Relaxed point defects in MgTeZnSe (P3m1)

Each is one defect in a periodic cell, named by the atoms that it adds and removes. Nearby atoms may have rearranged, and its site needn't be the most stable one. Unless it was free, the lattice is the bulk crystal's, which may come from another functional.

Mg in place of one Te atom (Mg13Se12Te11Zn12, charge +3, atomic moments summing to 0.3 μB), relaxed in r2SCAN+rVV10:
48
Lattice="8.5213 0 -6.9454 -4.2607 7.3797 -6.9454 4.2607 7.3797 6.9454" pbc="T T T"
Mg 4.277 8.137 -12.223
Zn 4.294 4.836 -10.094
Zn 6.575 8.513 -10.098
Zn 1.801 8.425 -10
Se 4.284 4.884 -7.674
Se 2.082 8.589 -7.653
Se 6.347 8.643 -7.72
Mg 6.346 6.19 -6.96
Mg 4.219 9.824 -6.968
Mg 6.319 13.415 -7.039
Mg 4.271 2.444 -6.901
Mg 2.191 6.131 -6.911
Mg 8.512 9.797 -6.889
Te -2.168 6.131 -4.213
Te 6.337 6.164 -4.159
Te 4.274 9.865 -4.162
Te 6.482 13.525 -4.191
Te 4.251 2.511 -4.08
Te 2.191 6.216 -4.13
Te 8.528 9.782 -4.071
Te 0 9.864 -4.12
Zn 0.092 5.062 -3.22
Zn 6.359 8.617 -3.159
Zn 2.15 8.659 -3.167
Zn 4.244 12.261 -3.194
Zn 2.176 1.195 -3.127
Zn 4.26 4.966 -3.106
Zn 8.499 5.428 -3.074
Zn 10.632 8.557 -3.135
Zn 0.029 12.263 -3.096
Mg -0.004 2.614 -1.187
Se -0.012 5.066 -0.763
Se 4.365 12.266 -0.758
Se 4.232 4.917 -0.684
Se 8.419 4.902 -0.75
Se 2.139 8.65 -0.716
Se 6.415 8.592 -0.705
Se -0.008 12.269 -0.663
Se 2.028 1.2 -0.574
Se 10.753 8.578 -0.558
Mg 2.21 13.407 -0.132
Mg 4.218 2.476 0.042
Mg 2.147 6.204 0.007
Mg 4.29 9.818 -0.022
Mg 6.326 6.163 0.08
Te 2.2 6.123 2.841
Te 6.393 6.149 2.893
Te 4.271 9.866 2.901

Mg in place of one Te atom (Mg13Se12Te11Zn12, charge -1, atomic moments summing to 0.3 μB), relaxed in r2SCAN+rVV10:
48
Lattice="8.5213 0 -6.9454 -4.2607 7.3797 -6.9454 4.2607 7.3797 6.9454" pbc="T T T"
Zn 4.192 4.852 -10.241
Zn 5.499 8.175 -10.005
Zn 3.275 9.358 -10.035
Se 4.254 4.885 -7.745
Se 2.252 8.708 -7.741
Se 6.338 8.546 -7.627
Mg 2.171 6.229 -7.054
Mg 8.461 9.807 -6.983
Mg 0.079 9.855 -6.975
Mg 4.264 2.469 -6.863
Mg 6.357 6.102 -6.905
Mg 4.299 9.874 -6.778
Mg 6.388 13.517 -6.835
Mg 9.637 3.059 -4.448
Te -2.144 5.993 -4.227
Te 2.067 6.155 -4.215
Te -0.24 9.77 -4.156
Te 8.456 9.763 -4.167
Te 4.533 2.439 -4.1
Te 6.279 6.223 -4.115
Te 6.459 13.727 -4.062
Te 4.161 9.9 -4.006
Zn 2.329 1.235 -3.315
Zn -0.014 4.844 -3.303
Zn 4.175 4.892 -3.283
Zn -0.073 12.259 -3.266
Zn 10.579 8.506 -3.245
Zn 1.988 8.588 -3.207
Zn 6.31 8.639 -3.155
Zn 4.343 12.41 -3.238
Zn 7.88 4.467 -3.001
Se 2.22 1.206 -0.837
Se -0.038 4.93 -0.837
Se 4.216 4.936 -0.781
Se 10.626 8.571 -0.786
Se -0.044 12.273 -0.783
Se 4.281 12.326 -0.751
Se 2.09 8.593 -0.74
Se 6.381 8.627 -0.7
Se 8.489 4.951 -0.606
Mg 0.031 2.425 -0.288
Mg 2.106 13.511 -0.075
Mg 2.087 6.122 0.02
Mg 6.34 6.157 0.032
Mg 4.234 9.861 -0.012
Te 1.923 5.962 2.823
Te 6.354 6.121 2.82
Te 4.29 9.703 2.811

Mg in place of one Te atom (Mg13Se12Te11Zn12, charge -3, atomic moments summing to 0.4 μB), loosely relaxed in r2SCAN+rVV10:
48
Lattice="8.5213 0 -6.9454 -4.2607 7.3797 -6.9454 4.2607 7.3797 6.9454" pbc="T T T"
Zn 4.229 4.941 -10.238
Zn 5.366 8.443 -9.908
Se 4.208 4.877 -7.721
Se 2.074 8.611 -7.659
Se 6.301 8.493 -7.515
Mg 2.111 6.211 -6.952
Mg 8.426 9.806 -7.013
Mg 4.237 2.443 -6.863
Mg -0.019 9.772 -6.887
Mg 4.152 9.775 -6.872
Mg 8.346 2.335 -6.819
Mg 6.345 6.041 -6.833
Mg 6.339 13.509 -6.847
Mg 9.955 3.222 -4.501
Zn 7.715 2.031 -4.235
Te -2.119 6.142 -4.152
Te 8.498 9.847 -4.195
Te 4.5 2.409 -4.106
Te 2.121 6.139 -4.125
Te -0.075 9.786 -4.061
Te 6.463 13.754 -4.08
Te 6.384 6.162 -4.041
Te 4.244 9.89 -4.046
Zn 2.279 1.297 -3.267
Zn 4.248 4.854 -3.253
Zn 10.641 8.591 -3.318
Zn -0.014 12.314 -3.282
Zn -0.044 4.898 -3.246
Zn 2.133 8.601 -3.183
Zn 6.378 8.617 -3.203
Zn 4.383 12.406 -3.249
Zn 7.975 4.171 -2.974
Se 10.523 8.526 -0.888
Se 2.067 1.23 -0.807
Se -0.088 4.837 -0.796
Se -0.058 12.287 -0.781
Se 4.209 4.877 -0.745
Se 2.077 8.554 -0.71
Se 6.348 8.605 -0.721
Se 4.227 12.315 -0.745
Se 8.453 4.889 -0.566
Mg 2.046 6.047 0.006
Mg 6.325 6.13 0.033
Mg 4.21 9.849 -0.02
Mg 2.074 13.548 -0.001
Te 2.025 6.081 2.798
Te 6.402 6.172 2.829
Te 4.297 9.806 2.775

Zn in place of one Se atom (Mg12Se11Te12Zn13, charge -2), relaxed in r2SCAN+rVV10:
48
Lattice="8.5213 0 -6.9454 -4.2607 7.3797 -6.9454 4.2607 7.3797 6.9454" pbc="T T T"
Zn 4.285 4.83 -10.232
Zn 2.261 8.703 -10.116
Se 4.093 4.64 -7.781
Se 2.097 8.766 -7.66
Zn 5.873 8.359 -7.263
Mg 8.086 9.909 -7.264
Mg 6.263 5.885 -7.21
Mg -2.062 6.168 -6.871
Mg 2.328 6.31 -6.932
Mg 4.215 10.143 -6.804
Mg 8.545 2.402 -6.695
Te 8.506 9.784 -4.307
Te 6.435 6.081 -4.244
Te 0.037 9.872 -4.172
Te 4.302 2.458 -4.115
Te -2.08 6.14 -4.079
Te 2.144 6.201 -4.115
Te 6.433 13.584 -4.122
Te 4.259 9.905 -4.001
Te 8.792 2.339 -3.889
Zn 6.416 8.556 -3.311
Zn 10.639 8.631 -3.26
Zn 2.164 1.234 -3.172
Zn 0.033 4.841 -3.23
Zn 8.505 4.841 -3.211
Zn 4.298 4.968 -3.245
Zn 0.028 12.309 -3.218
Zn 2.123 8.684 -3.14
Zn 4.331 12.355 -3.118
Zn -1.327 8.203 -2.311
Se 0.038 4.77 -0.75
Se 4.161 4.977 -0.771
Se 6.285 8.58 -0.82
Se 10.677 8.658 -0.759
Se 0.04 12.427 -0.758
Se 2.11 1.23 -0.72
Se 8.443 5.154 -0.746
Se 2.009 8.719 -0.688
Se 4.368 12.42 -0.668
Mg 4.206 9.912 -0.084
Mg 4.206 2.52 0.008
Mg 2.023 6.238 -0.014
Mg 6.262 6.19 0.032
Mg 10.662 6.198 -0.001
Mg 8.443 9.652 0.023
Te 2.128 6.146 2.808
Te 6.439 6.162 2.832
Te 4.305 9.788 2.75

Zn in place of one Se atom (Mg12Se11Te12Zn13, charge -4), loosely relaxed in r2SCAN+rVV10:
48
Lattice="8.5213 0 -6.9454 -4.2607 7.3797 -6.9454 4.2607 7.3797 6.9454" pbc="T T T"
Zn 2.182 8.651 -10.281
Zn 4.397 4.931 -10.169
Zn 6.375 8.616 -8.732
Se 1.956 8.675 -7.812
Se 4.211 4.798 -7.714
Mg 6.34 6.274 -7.302
Mg 4.326 9.689 -7.298
Mg 2.243 6.266 -6.977
Mg 6.391 13.32 -6.974
Mg 8.473 2.389 -6.885
Mg -2.078 6.157 -6.856
Zn 6.405 8.602 -6.353
Te 4.248 2.467 -4.224
Te 6.402 6.018 -4.195
Te 2.154 6.194 -4.161
Te 4.21 9.907 -4.226
Te 8.677 9.912 -4.206
Te 6.428 13.501 -4.158
Te 8.652 2.371 -4.13
Te -2.084 6.304 -4.098
Te -0.079 9.806 -4.138
Zn 6.446 8.61 -3.625
Zn -0.025 4.936 -3.306
Zn 0.033 12.27 -3.338
Zn 2.159 1.228 -3.238
Zn 8.478 4.809 -3.211
Zn 4.284 4.931 -3.198
Zn 10.678 8.622 -3.2
Zn 2.12 8.719 -3.237
Zn 4.267 12.286 -3.206
Se 6.375 8.595 -0.975
Se 0.109 12.398 -0.857
Se 2.107 1.225 -0.788
Se -0.044 4.772 -0.838
Se 2.21 8.667 -0.767
Se 8.417 4.925 -0.75
Se 4.091 4.979 -0.735
Se 10.645 8.461 -0.733
Se 4.332 12.372 -0.732
Mg -0.125 9.819 -0.368
Mg 6.297 6.188 -0.132
Mg 8.49 9.724 -0.111
Mg 4.341 9.873 -0.1
Mg 1.893 6.239 -0.026
Mg 4.185 2.527 0.054
Te 6.42 6.179 2.711
Te 4.304 9.827 2.735
Te 2.093 6.148 2.786

Zn in place of one Se atom (Mg12Se11Te12Zn13, charge +1, atomic moments summing to 0.3 μB), loosely relaxed in r2SCAN+rVV10:
48
Lattice="8.5213 0 -6.9454 -4.2607 7.3797 -6.9454 4.2607 7.3797 6.9454" pbc="T T T"
Zn 4.163 4.905 -10.168
Zn 2.06 8.611 -10.108
Se 4.351 4.969 -7.72
Se 2.12 8.619 -7.661
Mg 6.608 6.14 -7.164
Mg 8.501 2.371 -6.933
Mg 4.31 2.512 -6.924
Mg 2.211 6.168 -6.937
Mg -0.01 9.826 -6.916
Mg 4.128 9.979 -6.848
Zn 6.355 8.636 -6.169
Te 6.34 6.209 -4.252
Te 8.451 9.834 -4.237
Te 4.221 2.476 -4.116
Te 8.431 2.502 -4.097
Te -2.137 6.065 -4.081
Te 2.141 6.143 -4.142
Te 0.03 9.862 -4.06
Te 6.348 13.559 -4.14
Te 4.181 9.92 -4.02
Zn -2.164 8.599 -3.754
Zn 2.1 1.237 -3.153
Zn 0.071 4.855 -3.224
Zn 4.266 4.93 -3.2
Zn 8.488 5.016 -3.248
Zn 2.144 8.549 -3.16
Zn 6.337 8.639 -3.168
Zn 10.6 8.611 -3.245
Zn -0.026 12.353 -3.142
Zn 4.244 12.376 -3.114
Se 0.138 4.793 -0.777
Se 8.474 4.986 -0.794
Se 10.629 8.59 -0.784
Se 2.131 1.169 -0.685
Se 4.335 4.893 -0.746
Se 2.265 8.536 -0.725
Se 6.446 8.653 -0.746
Se -0.033 12.216 -0.7
Se 4.308 12.339 -0.677
Mg 0.1 9.689 -0.186
Mg 2.201 6.088 0
Mg 10.623 6.135 -0.008
Mg 6.389 6.21 0.044
Mg 4.329 9.873 -0.003
Mg 2.118 13.458 0.02
Te 2.126 6.15 2.799
Te 4.234 9.806 2.799
Te 6.367 6.165 2.855

Zn in place of one Se atom (Mg12Se11Te12Zn13, charge -1, atomic moments summing to 0.3 μB), relaxed in r2SCAN+rVV10:
48
Lattice="8.5213 0 -6.9454 -4.2607 7.3797 -6.9454 4.2607 7.3797 6.9454" pbc="T T T"
Te 4.526 9.701 -10.794
Zn 4.282 4.871 -10.216
Zn 2.235 8.669 -10.129
Se 4.189 4.822 -7.75
Se 1.945 8.634 -7.673
Zn 5.914 8.749 -7.495
Mg 6.347 6.128 -7.198
Mg -2.118 6.17 -6.878
Mg 2.175 6.197 -6.924
Mg 3.905 10.043 -6.757
Mg 8.49 2.408 -6.672
Te 6.432 6.137 -4.275
Te 8.543 9.811 -4.287
Te 4.307 2.464 -4.119
Te -2.059 6.13 -4.084
Te 2.139 6.164 -4.109
Te 0.083 9.864 -4.141
Te 6.424 13.564 -4.137
Te 4.28 9.897 -4.005
Zn 4.313 4.961 -3.255
Zn 6.449 8.585 -3.299
Zn 2.167 1.243 -3.163
Zn 0.039 4.823 -3.189
Zn 8.494 4.841 -3.223
Zn 2.185 8.627 -3.156
Zn 10.652 8.614 -3.227
Zn 0.028 12.32 -3.19
Zn 4.309 12.361 -3.145
Zn -1.278 8.205 -2.49
Se 4.221 4.947 -0.773
Se 8.394 5.056 -0.75
Se 6.361 8.638 -0.816
Se 2.04 1.231 -0.709
Se 0.006 4.805 -0.712
Se 2.123 8.609 -0.703
Se 10.656 8.621 -0.739
Se 0.006 12.365 -0.735
Se 4.273 12.356 -0.692
Mg -0.135 9.826 -0.285
Mg 4.129 2.493 0.016
Mg 2.078 6.143 0.018
Mg 10.599 6.139 -0.007
Mg 6.294 6.237 0.027
Mg 8.499 9.784 0.012
Mg 4.253 9.877 -0.04
Te 2.127 6.13 2.834
Te 6.423 6.175 2.836
Te 4.301 9.785 2.779

Zn in place of one Se atom (Mg12Se11Te12Zn13, charge -3, atomic moments summing to 0.4 μB), loosely relaxed in r2SCAN+rVV10:
48
Lattice="8.5213 0 -6.9454 -4.2607 7.3797 -6.9454 4.2607 7.3797 6.9454" pbc="T T T"
Zn 4.348 4.868 -10.211
Zn 2.209 8.657 -10.187
Zn 6.427 8.611 -8.816
Se 4.213 4.796 -7.74
Se 2.131 8.718 -7.715
Mg 6.422 6.141 -7.409
Mg 4.435 9.936 -7.154
Mg 8.242 9.895 -7.231
Mg 2.263 6.267 -6.943
Mg 0.004 9.873 -6.863
Mg 6.416 13.49 -6.944
Mg 8.535 2.387 -6.811
Mg -2.073 6.15 -6.843
Zn 6.276 8.422 -6.35
Te 4.26 2.442 -4.151
Te 6.404 5.998 -4.184
Te 8.556 9.822 -4.231
Te -2.092 6.226 -4.077
Te 2.165 6.192 -4.127
Te -0.097 9.795 -4.106
Te 4.203 9.901 -4.128
Te 6.429 13.529 -4.129
Te 8.69 2.36 -4.03
Zn 6.372 8.542 -3.441
Zn 0.006 4.9 -3.292
Zn 0.032 12.259 -3.294
Zn 2.134 1.214 -3.198
Zn 8.494 4.83 -3.184
Zn 4.285 4.917 -3.174
Zn 10.648 8.613 -3.231
Zn 2.083 8.708 -3.188
Zn 4.288 12.311 -3.169
Se 6.334 8.618 -0.876
Se 0.057 4.753 -0.814
Se 0.071 12.419 -0.812
Se 2.153 1.219 -0.745
Se 4.153 4.955 -0.709
Se 8.463 5.064 -0.724
Se 10.66 8.586 -0.745
Se 2.064 8.678 -0.718
Se 4.343 12.384 -0.703
Mg 4.239 9.878 -0.094
Mg 1.994 6.217 -0.001
Mg 6.296 6.207 -0.044
Mg 8.476 9.753 -0.035
Te 4.286 9.805 2.742
Te 2.108 6.133 2.807
Te 6.419 6.162 2.77

Zn in place of one Te atom (Mg12Se12Te11Zn13, charge -2), relaxed in r2SCAN+rVV10:
48
Lattice="8.5213 0 -6.9454 -4.2607 7.3797 -6.9454 4.2607 7.3797 6.9454" pbc="T T T"
Zn 4.273 5.062 -10.214
Zn 6.245 9.196 -9.994
Se 4.248 4.932 -7.722
Se 2.112 8.655 -7.67
Se 6.419 8.549 -7.55
Mg 2.113 6.185 -6.994
Mg -2.14 6.18 -6.88
Mg -0.025 9.831 -6.91
Mg 8.522 9.845 -6.934
Mg 6.404 6.077 -6.838
Mg 4.263 9.742 -6.779
Mg 6.411 13.503 -6.844
Zn 8.647 1.984 -4.623
Te 4.188 2.527 -4.243
Te 2.082 6.186 -4.166
Te 6.531 6.032 -4.055
Te -2.137 6.385 -4.091
Te 0.091 9.864 -4.103
Te 8.518 9.921 -4.15
Te 6.44 13.833 -4.063
Te 4.301 9.868 -4.008
Zn 10.549 8.405 -3.385
Zn 2.132 1.231 -3.331
Zn -0.102 4.939 -3.268
Zn 4.26 4.999 -3.321
Zn 6.445 8.518 -3.272
Zn 0 12.357 -3.272
Zn 6.594 2.138 -3.174
Zn 2.157 8.613 -3.155
Zn 4.363 12.414 -3.233
Zn 8.615 3.681 -2.839
Se 2.184 1.192 -0.892
Se 10.548 8.49 -0.926
Se -0.046 4.819 -0.807
Se 4.227 4.89 -0.812
Se 6.384 8.563 -0.772
Se 0.018 12.308 -0.77
Se 2.109 8.524 -0.693
Se 4.24 12.294 -0.747
Se 8.568 4.806 -0.598
Mg -0.062 2.283 -0.187
Mg 6.398 6.074 -0.09
Mg 8.521 9.828 -0.092
Mg 2.079 6.025 0.047
Mg 4.256 9.806 -0.043
Te 6.415 6.149 2.736
Te 1.953 5.866 2.826
Te 4.188 9.804 2.765

Zn in place of one Te atom (Mg12Se12Te11Zn13, charge -4), relaxed in r2SCAN+rVV10:
48
Lattice="8.5213 0 -6.9454 -4.2607 7.3797 -6.9454 4.2607 7.3797 6.9454" pbc="T T T"
Zn 4.302 4.977 -10.165
Zn 2.349 8.739 -10.189
Zn 6.142 8.796 -10.231
Mg 4.235 9.829 -8.43
Se 4.261 4.913 -7.668
Se 2.013 8.571 -7.557
Se 6.414 8.557 -7.551
Mg 4.268 2.442 -6.915
Mg -2.156 6.183 -6.907
Mg 2.111 6.158 -6.918
Mg 8.476 9.827 -6.935
Mg 6.357 13.552 -6.851
Mg 6.416 6.147 -6.847
Mg -0.061 9.795 -6.85
Mg 8.487 2.459 -6.595
Te 4.272 9.832 -4.275
Te 4.238 2.428 -4.128
Zn 8.479 2.43 -4.133
Te 2.179 6.148 -4.098
Te -2.077 6.18 -4.123
Te 6.451 6.16 -4.056
Te 0.027 9.823 -4.055
Te 8.525 9.873 -4.109
Te 6.372 13.528 -4.051
Zn 8.615 4.609 -3.312
Zn 2.122 1.247 -3.207
Zn 0.016 4.94 -3.215
Zn 4.333 4.887 -3.221
Zn 6.311 8.639 -3.246
Zn 10.657 8.625 -3.21
Zn 2.231 8.673 -3.241
Zn 4.294 12.185 -3.232
Zn 0.001 12.307 -3.231
Se 2.062 1.244 -0.764
Se -0.016 4.886 -0.767
Se 10.648 8.614 -0.77
Se 4.248 4.894 -0.726
Se 2.118 8.597 -0.743
Se 6.37 8.61 -0.735
Se -0.02 12.314 -0.733
Se 4.228 12.281 -0.731
Se 8.534 4.969 -0.626
Mg 2.095 6.119 0.012
Mg 6.413 6.121 0.019
Mg 4.238 9.826 0.002
Te 6.418 6.149 2.843
Te 2.152 6.201 2.798
Te 4.253 9.857 2.796

Zn in place of one Te atom (Mg12Se12Te11Zn13, charge -3, atomic moments summing to 0.5 μB), relaxed in r2SCAN+rVV10:
48
Lattice="8.5213 0 -6.9454 -4.2607 7.3797 -6.9454 4.2607 7.3797 6.9454" pbc="T T T"
Zn 6.045 8.545 -10.257
Zn 4.277 4.916 -10.177
Zn 2.426 8.66 -9.998
Mg 4.252 9.887 -8.325
Se 4.262 4.906 -7.687
Se 6.411 8.567 -7.645
Se 2.067 8.595 -7.479
Mg -2.145 6.187 -6.959
Mg 4.319 2.442 -6.912
Mg 2.132 6.148 -6.901
Mg 6.395 6.155 -6.892
Mg 8.481 9.833 -6.946
Mg -0.047 9.824 -6.842
Mg 8.591 2.493 -6.623
Te 4.245 9.879 -4.258
Te -2.081 6.058 -4.168
Te 4.39 2.422 -4.107
Zn 8.504 2.476 -4.112
Te 2.15 6.152 -4.092
Te 6.351 6.23 -4.095
Te -0.095 9.782 -4.05
Te 8.519 9.823 -4.118
Te 6.4 13.558 -4.075
Zn 8.376 4.688 -3.308
Zn 2.218 1.237 -3.249
Zn 0.036 4.887 -3.196
Zn 4.287 4.889 -3.212
Zn 10.68 8.582 -3.214
Zn 2.169 8.702 -3.247
Zn 6.285 8.693 -3.208
Zn 4.288 12.235 -3.228
Zn -0.057 12.274 -3.235
Se 2.118 1.25 -0.795
Se -0.011 4.908 -0.756
Se 10.721 8.652 -0.761
Se 4.247 4.91 -0.722
Se 8.538 5.024 -0.674
Se 2.124 8.617 -0.747
Se 6.401 8.63 -0.719
Se -0.019 12.313 -0.741
Se 4.253 12.305 -0.738
Mg 2.1 6.148 0.024
Mg 6.399 6.142 0.021
Mg 4.254 9.847 -0.013
Mg 10.648 6.209 0.058
Te 2.07 6.142 2.819
Te 6.383 6.127 2.836
Te 4.305 9.811 2.792

One interstitial Mg atom (Mg25Se24Te24Zn24, charge +2), relaxed in r2SCAN+rVV10:
97
Lattice="0 0 13.8909 12.782 7.3797 0 0 14.7593 0" pbc="T T T"
Te 4.376 2.533 2.746
Te 0.003 9.715 2.742
Te 8.408 9.913 2.744
Te 0.004 2.455 2.809
Te 2.13 6.142 2.777
Te 6.405 6.162 2.774
Te 10.654 6.156 2.806
Te 4.251 9.854 2.775
Te 2.124 13.542 2.807
Te 6.379 13.543 2.776
Te 10.657 13.521 2.775
Te 8.536 17.23 2.773
Zn 2.306 1.335 3.59
Zn 10.479 8.713 3.577
Zn 12.779 19.489 3.573
Zn 8.477 4.898 3.743
Zn 0 4.968 3.747
Zn 4.27 4.976 3.734
Zn 2.17 8.584 3.734
Zn 6.345 8.599 3.734
Zn 4.297 12.282 3.745
Zn 8.514 12.36 3.733
Zn 6.439 15.981 3.734
Zn 10.616 15.964 3.733
Mg 12.779 7.384 4.693
Se 2.018 1.171 6.125
Se 10.753 8.552 6.118
Se 12.776 19.806 6.116
Se 4.218 4.907 6.178
Se 8.484 4.905 6.186
Se 6.42 8.588 6.179
Se 2.129 8.656 6.178
Se 4.286 12.285 6.187
Se 8.554 12.288 6.178
Se 12.778 12.339 6.189
Se 6.354 15.969 6.178
Se 10.642 16.034 6.178
Mg 4.239 2.453 6.922
Mg 6.352 6.13 6.941
Mg 2.124 6.196 6.94
Mg 4.293 9.824 6.941
Mg 8.535 9.833 6.919
Mg 6.42 13.511 6.94
Mg 10.65 13.575 6.94
Mg 8.48 17.205 6.942
Mg 12.776 17.246 6.919
Mg 10.545 6.096 7.053
Mg 12.775 9.959 7.058
Mg 2.223 13.471 7.056
Te 4.247 2.454 9.716
Te 6.392 6.149 9.733
Te 2.128 6.153 9.733
Te 4.262 9.845 9.733
Te 8.535 9.833 9.713
Te -0.001 9.857 9.712
Te 6.39 13.528 9.734
Te 10.654 13.532 9.733
Te 8.519 17.225 9.734
Te -0.001 2.465 9.809
Te 10.654 6.153 9.806
Te 2.129 13.531 9.808
Zn 4.259 4.923 10.644
Zn 2.13 8.611 10.644
Zn 6.388 8.609 10.643
Zn 8.52 12.302 10.644
Zn 6.391 15.989 10.644
Zn 10.647 15.99 10.643
Zn 2.144 1.241 10.701
Zn 8.5 4.91 10.686
Zn 10.633 8.621 10.701
Zn 4.28 12.289 10.69
Zn 12.78 12.332 10.69
Zn 12.781 19.66 10.702
Se 4.256 4.927 13.102
Se 8.517 4.922 13.144
Se 2.132 8.61 13.102
Se 6.383 8.608 13.102
Se 4.259 12.301 13.148
Se 8.519 12.307 13.102
Se 12.779 12.305 13.148
Se 6.392 15.988 13.102
Se 10.642 15.99 13.101
Se 2.134 1.236 13.157
Se 10.641 8.617 13.158
Se 12.778 19.674 13.158
Mg 4.281 2.476 13.807
Mg 2.135 6.158 13.847
Mg 6.38 6.155 13.844
Mg 10.646 6.152 13.823
Mg 4.258 9.833 13.844
Mg 12.779 9.844 13.824
Mg 8.493 9.856 13.806
Mg 2.129 13.531 13.824
Mg 6.396 13.536 13.846
Mg 10.641 13.537 13.845
Mg 8.517 17.213 13.842
Mg 12.778 17.194 13.804

One interstitial Zn atom (Mg24Se24Te24Zn25, charge +2), relaxed in r2SCAN+rVV10:
97
Lattice="0 0 13.8909 12.782 7.3797 0 0 14.7593 0" pbc="T T T"
Zn 2.127 1.232 1.647
Te 0.01 2.456 2.812
Te 6.392 6.144 2.793
Te 2.132 6.176 2.788
Te 0.007 9.843 2.792
Te 4.26 9.841 2.793
Te 8.53 9.842 2.793
Te 2.132 13.534 2.806
Te 6.415 13.515 2.789
Te 10.655 13.525 2.792
Te 4.263 17.219 2.797
Te 8.52 17.221 2.792
Te 10.63 20.895 2.787
Zn 8.506 4.91 3.738
Zn 0.016 5.001 3.737
Zn 4.245 4.999 3.734
Zn 2.13 8.627 3.74
Zn 6.392 8.608 3.724
Zn 10.591 8.554 3.735
Zn 4.337 12.27 3.735
Zn 8.537 12.29 3.74
Zn 6.454 15.936 3.731
Zn 10.652 15.989 3.723
Zn 12.704 19.653 3.734
Zn 2.162 15.982 4.113
Se 0.001 4.919 6.177
Se 4.257 4.915 6.174
Se 8.518 4.918 6.184
Se 2.129 8.609 6.186
Se 6.389 8.609 6.171
Se 10.653 8.607 6.176
Se 4.257 12.301 6.175
Se 8.52 12.296 6.186
Se 6.389 15.986 6.172
Se 10.65 15.986 6.171
Se 12.778 19.68 6.175
Se 2.133 15.988 6.446
Mg 10.642 6.145 6.927
Mg 2.131 6.156 6.926
Mg 6.395 6.157 6.919
Mg 4.263 9.83 6.922
Mg 8.51 9.838 6.922
Mg 6.396 13.523 6.923
Mg 10.643 13.536 6.923
Mg 8.531 17.219 6.919
Mg 12.775 17.208 6.922
Mg 12.71 9.881 6.991
Mg 2.126 13.443 6.994
Mg 4.336 17.259 6.997
Te 10.648 6.147 9.729
Te 2.133 6.158 9.731
Te 6.398 6.152 9.724
Te 0.002 9.835 9.726
Te 4.268 9.838 9.727
Te 8.518 9.842 9.726
Te 6.403 13.523 9.729
Te 10.654 13.535 9.728
Te 8.53 17.222 9.724
Te 12.731 9.868 9.794
Te 2.131 13.469 9.795
Te 4.323 17.251 9.8
Zn 2.133 1.231 10.289
Zn 8.514 4.915 10.652
Zn 0.001 4.982 10.675
Zn 4.262 4.987 10.675
Zn 2.133 8.62 10.653
Zn 6.392 8.607 10.653
Zn 10.594 8.577 10.672
Zn 4.317 12.268 10.676
Zn 8.533 12.294 10.654
Zn 6.455 15.953 10.676
Zn 10.651 15.991 10.653
Zn 12.725 19.646 10.671
Se 2.121 1.226 13.146
Se 8.503 4.91 13.109
Se -0.001 4.963 13.137
Se 4.257 4.963 13.138
Se 2.128 8.623 13.111
Se 6.388 8.608 13.112
Se 10.612 8.584 13.135
Se 4.297 12.276 13.138
Se 8.533 12.288 13.111
Se 6.431 15.959 13.138
Se 10.65 15.986 13.111
Se 12.737 19.654 13.135
Mg 4.362 17.273 13.731
Mg 12.669 9.902 13.764
Mg 2.125 13.403 13.75
Mg 10.614 6.129 13.87
Mg 2.128 6.186 13.874
Mg 6.408 6.167 13.875
Mg 4.264 9.811 13.875
Mg 8.494 9.843 13.874
Mg 6.422 13.504 13.875
Mg 10.63 13.546 13.875
Mg 8.547 17.225 13.874
Mg 12.773 17.19 13.874

Te in place of one Zn atom (Mg24Se24Te25Zn23, charge +2), relaxed in r2SCAN+rVV10:
96
Lattice="0 0 13.8909 12.782 7.3797 0 0 14.7593 0" pbc="T T T"
Te 12.563 9.972 2.656
Te 2.138 13.278 2.66
Te 4.481 17.34 2.668
Te 10.637 6.143 2.779
Te 2.135 6.17 2.78
Te 6.414 6.152 2.782
Te 0.006 9.813 2.785
Te 4.254 9.828 2.777
Te 8.502 9.856 2.781
Te 6.415 13.518 2.78
Te 10.637 13.535 2.781
Te 8.535 17.234 2.784
Te 2.113 1.228 3.666
Zn 6.386 8.608 3.731
Zn 10.649 15.988 3.746
Zn 8.518 4.917 3.764
Zn 4.263 5.042 3.774
Zn 0.001 5.057 3.775
Zn 10.528 8.547 3.773
Zn 2.133 8.614 3.764
Zn 4.379 12.235 3.779
Zn 8.528 12.298 3.762
Zn 6.502 15.924 3.776
Zn 12.667 19.608 3.767
Se 0.002 4.915 6.195
Se 4.262 4.916 6.196
Se 2.13 8.608 6.197
Se 6.39 8.61 6.171
Se 10.653 8.607 6.194
Se 0.001 12.299 6.19
Se 4.261 12.299 6.198
Se 8.522 12.296 6.196
Se 6.39 15.988 6.197
Se 10.653 15.985 6.181
Se 8.519 19.676 6.198
Se 2.136 15.99 6.562
Mg 2.132 6.156 6.944
Mg 6.398 6.161 6.934
Mg 4.266 9.826 6.936
Mg 8.508 9.838 6.937
Mg 6.4 13.523 6.945
Mg 10.645 13.535 6.937
Mg 8.535 17.218 6.937
Mg 12.778 17.207 6.939
Mg 10.643 20.901 6.949
Mg 12.712 9.876 7.034
Mg 2.13 13.445 7.032
Mg 4.337 17.261 7.04
Te 2.13 6.159 9.727
Te 6.405 6.158 9.725
Te 0.003 9.834 9.73
Te 4.266 9.828 9.726
Te 8.517 9.843 9.729
Te 6.402 13.523 9.728
Te 10.645 13.537 9.727
Te 8.535 17.226 9.727
Te 10.653 20.907 9.734
Te 4.291 2.477 9.817
Te 12.767 9.856 9.812
Te 2.142 13.504 9.811
Zn 8.521 4.92 10.649
Zn 2.131 8.612 10.648
Zn 6.392 8.609 10.649
Zn 8.525 12.297 10.649
Zn 2.134 15.989 10.649
Zn 10.653 15.99 10.648
Zn 4.266 4.977 10.653
Zn 10.618 8.597 10.656
Zn 4.306 12.267 10.66
Zn 12.775 12.349 10.657
Zn 6.442 15.966 10.653
Zn 12.758 19.658 10.656
Se 2.134 1.231 13.145
Se 8.512 4.913 13.111
Se 0 4.96 13.121
Se 4.263 4.962 13.117
Se 2.129 8.619 13.11
Se 6.392 8.61 13.111
Se 10.618 8.589 13.121
Se 4.296 12.279 13.122
Se 8.53 12.293 13.111
Se 6.429 15.969 13.117
Se 10.653 15.989 13.109
Se 12.749 19.657 13.122
Mg 4.298 2.48 13.658
Mg 12.752 9.857 13.651
Mg 2.131 13.494 13.656
Mg 2.132 6.173 13.848
Mg 6.406 6.163 13.848
Mg 4.264 9.821 13.844
Mg 8.505 9.844 13.847
Mg 6.413 13.517 13.848
Mg 10.638 13.541 13.847
Mg 10.63 20.895 13.847
Mg 8.54 17.224 13.85
Mg 12.779 17.2 13.851
